Relaxed surfaces of NiPd3Hg4 (P4/mmm)

Miller indices refer to the conventional cell with roughly a = 6.1 Å, c = 3.6 Å. A slab's termination, or an adsorbate's site, needn't be the most stable one. Unless it was free, the lattice is the bulk crystal's, which may come from another functional.

A (201) slab with H added as an adsorbate (1 H, 16 Hg, 4 Ni and 12 Pd atoms), relaxed in r2SCAN with the first 16 atoms held:
33
Lattice="6.0781 0 0 0 9.5277 0 0 0 21.3578" pbc="T T F"
Hg 1.494 0.524 5.707
Hg 4.584 0.524 5.707
Hg 1.485 5.195 5.755
Hg 4.593 5.195 5.755
Pd 3.039 2.853 6.048
Pd 0 7.564 6.092
Pd 3.039 7.643 6.069
Ni 0 2.826 6.19
Pd 3.039 0.924 8.212
Pd 0 0.955 8.171
Ni 0 5.719 8.219
Pd 3.039 5.705 8.186
Hg 1.489 3.383 8.301
Hg 4.589 3.383 8.301
Hg 1.485 8.087 8.351
Hg 4.593 8.087 8.351
Hg 1.485 1.203 10.536
Hg 1.486 6.04 10.503
Hg 4.593 6.016 10.484
Hg 4.583 1.232 10.612
Ni 6.06 8.408 10.638
Pd 0.006 3.633 10.697
Pd 3.035 3.662 10.66
Pd 3.064 8.424 10.664
Ni 0.094 1.753 12.738
Pd 3.076 6.453 12.779
Pd 6.036 6.508 12.758
Pd 2.916 1.722 12.884
Hg 1.492 8.774 13.053
Hg 4.602 8.931 13.137
Hg 4.587 4.005 13.182
Hg 1.496 4.167 13.168
H 1.341 1.606 13.727

A (201) slab with H added as an adsorbate (1 H, 16 Hg, 4 Ni and 12 Pd atoms), relaxed in r2SCAN with the first 16 atoms held:
33
Lattice="6.0781 0 0 0 9.5277 0 0 0 21.3578" pbc="T T F"
Hg 1.494 0.524 5.707
Hg 4.584 0.524 5.707
Hg 1.485 5.195 5.755
Hg 4.593 5.195 5.755
Pd 3.039 2.853 6.048
Pd 0 7.564 6.092
Pd 3.039 7.643 6.069
Ni 0 2.826 6.19
Pd 3.039 0.924 8.212
Pd 0 0.955 8.171
Ni 0 5.719 8.219
Pd 3.039 5.705 8.186
Hg 1.489 3.383 8.301
Hg 4.589 3.383 8.301
Hg 1.485 8.087 8.351
Hg 4.593 8.087 8.351
Hg 1.485 1.213 10.54
Hg 4.599 6.046 10.511
Hg 1.492 6.055 10.545
Hg 4.585 1.225 10.553
Pd 3.039 3.687 10.642
Ni 0.012 8.411 10.629
Pd 0.01 3.653 10.68
Pd 3.045 8.426 10.681
Ni 0.02 1.752 12.664
Pd 2.987 1.733 12.8
Pd 6.055 6.561 12.83
Pd 3.085 6.498 12.865
Hg 1.495 8.919 13.132
Hg 4.619 9.011 13.124
Hg 4.608 3.942 13.152
Hg 1.508 4.085 13.177
H 4.579 6.262 13.727

A (201) slab with H added as an adsorbate (1 H, 16 Hg, 4 Ni and 12 Pd atoms), relaxed in r2SCAN with the first 16 atoms held:
33
Lattice="6.0781 0 0 0 9.5277 0 0 0 21.3578" pbc="T T F"
Hg 1.494 0.524 5.707
Hg 4.584 0.524 5.707
Hg 1.485 5.195 5.755
Hg 4.593 5.195 5.755
Pd 3.039 2.853 6.048
Pd 0 7.564 6.092
Pd 3.039 7.643 6.069
Ni 0 2.826 6.19
Pd 3.039 0.924 8.212
Pd 0 0.955 8.171
Ni 0 5.719 8.219
Pd 3.039 5.705 8.186
Hg 1.489 3.383 8.301
Hg 4.589 3.383 8.301
Hg 1.485 8.087 8.351
Hg 4.593 8.087 8.351
Hg 1.487 6.035 10.501
Hg 4.593 6.036 10.501
Hg 1.478 1.225 10.567
Hg 4.598 1.224 10.561
Ni 0.001 8.393 10.634
Pd 0.001 3.633 10.694
Pd 3.039 3.677 10.657
Pd 3.039 8.443 10.668
Pd 3.044 1.723 12.804
Ni 6.067 1.738 12.777
Pd 0.002 6.516 12.765
Pd 3.041 6.462 12.786
Hg 1.492 8.878 13.088
Hg 4.592 8.874 13.085
Hg 1.494 4.053 13.167
Hg 4.584 4.06 13.167
H 6.019 1.437 14.212

A (201) slab with O added as an adsorbate (16 Hg, 4 Ni, 1 O and 12 Pd atoms), relaxed in r2SCAN with the first 16 atoms held:
33
Lattice="6.0781 0 0 0 9.5277 0 0 0 21.3578" pbc="T T F"
Hg 1.494 0.524 5.707
Hg 4.584 0.524 5.707
Hg 1.485 5.195 5.755
Hg 4.593 5.195 5.755
Pd 3.039 2.853 6.048
Pd 0 7.564 6.092
Pd 3.039 7.643 6.069
Ni 0 2.826 6.19
Pd 3.039 0.924 8.212
Pd 0 0.955 8.171
Ni 0 5.719 8.219
Pd 3.039 5.705 8.186
Hg 1.489 3.383 8.301
Hg 4.589 3.383 8.301
Hg 1.485 8.087 8.351
Hg 4.593 8.087 8.351
Hg 4.586 1.238 10.547
Hg 1.505 6.035 10.509
Hg 4.604 6.047 10.481
Hg 1.469 1.232 10.596
Ni 0.022 8.427 10.609
Pd 3.039 8.451 10.642
Pd 0.017 3.663 10.728
Pd 3.025 3.673 10.662
Pd 6.076 6.581 12.745
Pd 3.128 1.731 12.818
Ni 5.902 1.845 12.754
Pd 3.096 6.527 12.78
Hg 4.563 4.168 13.116
Hg 1.552 8.823 13.086
Hg 4.644 8.915 13.075
Hg 1.535 4.37 13.417
O 1.255 2.119 13.765

A (201) slab with O added as an adsorbate (16 Hg, 4 Ni, 1 O and 12 Pd atoms), relaxed in r2SCAN with the first 16 atoms held:
33
Lattice="6.0781 0 0 0 9.5277 0 0 0 21.3578" pbc="T T F"
Hg 1.494 0.524 5.707
Hg 4.584 0.524 5.707
Hg 1.485 5.195 5.755
Hg 4.593 5.195 5.755
Pd 3.039 2.853 6.048
Pd 0 7.564 6.092
Pd 3.039 7.643 6.069
Ni 0 2.826 6.19
Pd 3.039 0.924 8.212
Pd 0 0.955 8.171
Ni 0 5.719 8.219
Pd 3.039 5.705 8.186
Hg 1.489 3.383 8.301
Hg 4.589 3.383 8.301
Hg 1.485 8.087 8.351
Hg 4.593 8.087 8.351
Hg 1.487 6.013 10.478
Hg 4.591 6.013 10.478
Hg 1.461 1.177 10.608
Hg 4.617 1.177 10.608
Pd 3.039 3.647 10.641
Ni 0 8.36 10.603
Pd 0 3.619 10.71
Pd 3.039 8.411 10.69
Pd 0 6.454 12.734
Pd 3.039 1.726 12.781
Ni 0 1.937 12.802
Pd 3.039 6.408 12.777
Hg 1.521 4.089 13.162
Hg 4.557 4.089 13.162
Hg 1.569 8.72 13.158
Hg 4.509 8.72 13.158
O 0 0.599 13.959

A (201) slab (16 Hg, 4 Ni and 12 Pd atoms), relaxed in r2SCAN with the first 16 atoms held:
32
Lattice="6.0781 0 0 0 9.5277 0 0 0 21.3578" pbc="T T F"
Hg 1.494 0.524 5.707
Hg 4.584 0.524 5.707
Hg 1.485 5.195 5.755
Hg 4.593 5.195 5.755
Pd 3.039 2.853 6.048
Pd 0 7.564 6.092
Pd 3.039 7.643 6.069
Ni 0 2.826 6.19
Pd 3.039 0.924 8.212
Pd 0 0.955 8.171
Ni 0 5.719 8.219
Pd 3.039 5.705 8.186
Hg 1.489 3.383 8.301
Hg 4.589 3.383 8.301
Hg 1.485 8.087 8.351
Hg 4.593 8.087 8.351
Hg 1.489 6.041 10.513
Hg 4.594 6.036 10.51
Hg 1.489 1.211 10.558
Hg 4.588 1.219 10.563
Pd 3.036 3.676 10.646
Ni 6.076 8.406 10.637
Pd 0.009 3.644 10.695
Pd 3.044 8.422 10.673
Ni 0.018 1.804 12.662
Pd 3.022 1.768 12.813
Pd 3.046 6.502 12.795
Pd 6.075 6.584 12.764
Hg 1.488 8.942 13.115
Hg 4.597 8.958 13.124
Hg 1.5 4.112 13.173
Hg 4.588 4.085 13.161
